Relaxed structures: BeHgPbSe4

The Pb and Hg atoms of BeHgPbSe4 were arranged in different patterns on the sites that they share. All patterns used one cell of 14 atoms with 4 of these sites, and the atoms and the lattice relaxed.

BeHgPbSe4 (C2), relaxed in r2SCAN (VASP):
{"group": "C2", "cell": {"a": 8.409, "b": 10.733, "c": 5.946, "beta": 134.99}, "sites": [["Be", "2b", 0, 0.25, 0.5], ["Hg", "2a", 0, 0, 0], ["Pb", "2a", 0, 0.5, 0], ["Se", "4c", 0.2359, 0.3465, 0.9742], ["Se", "4c", 0.2383, 0.1535, 0.5023]]}

BeHgPbSe4 (C2), relaxed in PBEsol (Quantum ESPRESSO):
{"group": "C2", "cell": {"a": 8.282, "b": 10.631, "c": 5.856, "beta": 134.98}, "sites": [["Be", "2b", 0, 0.25, 0.5], ["Hg", "2a", 0, 0, 0], ["Pb", "2a", 0, 0.5001, 0], ["Se", "4c", 0.241, 0.1567, 0.4987], ["Se", "4c", 0.2422, 0.3433, 0.9833]]}

BeHgPbSe4 (Aem2), relaxed in PBEsol (Quantum ESPRESSO):
{"group": "Aem2", "cell": {"a": 8.284, "b": 8.303, "c": 10.634}, "sites": [["Be", "4c", 0.256, 0.25, 0.7497], ["Hg", "4b", 0.5, 0, 0.0112], ["Pb", "4a", 0, 0, 0.4893], ["Se", "4c", 0.0106, 0.25, 0.654], ["Se", "4c", 0.4946, 0.25, 0.6617], ["Se", "8d", 0.2583, 0.0088, 0.842]]}

BeHgPbSe4 (Ama2), relaxed in PBEsol (Quantum ESPRESSO):
{"group": "Ama2", "cell": {"a": 8.336, "b": 8.369, "c": 10.326}, "sites": [["Be", "4b", 0.25, 0.272, 0.751], ["Hg", "4a", 0, 0, 0.9637], ["Pb", "4a", 0, 0, 0.5409], ["Se", "4b", 0.25, 0.0023, 0.3662], ["Se", "4b", 0.25, 0.0224, 0.8141], ["Se", "8c", 0.0092, 0.289, 0.6571]]}
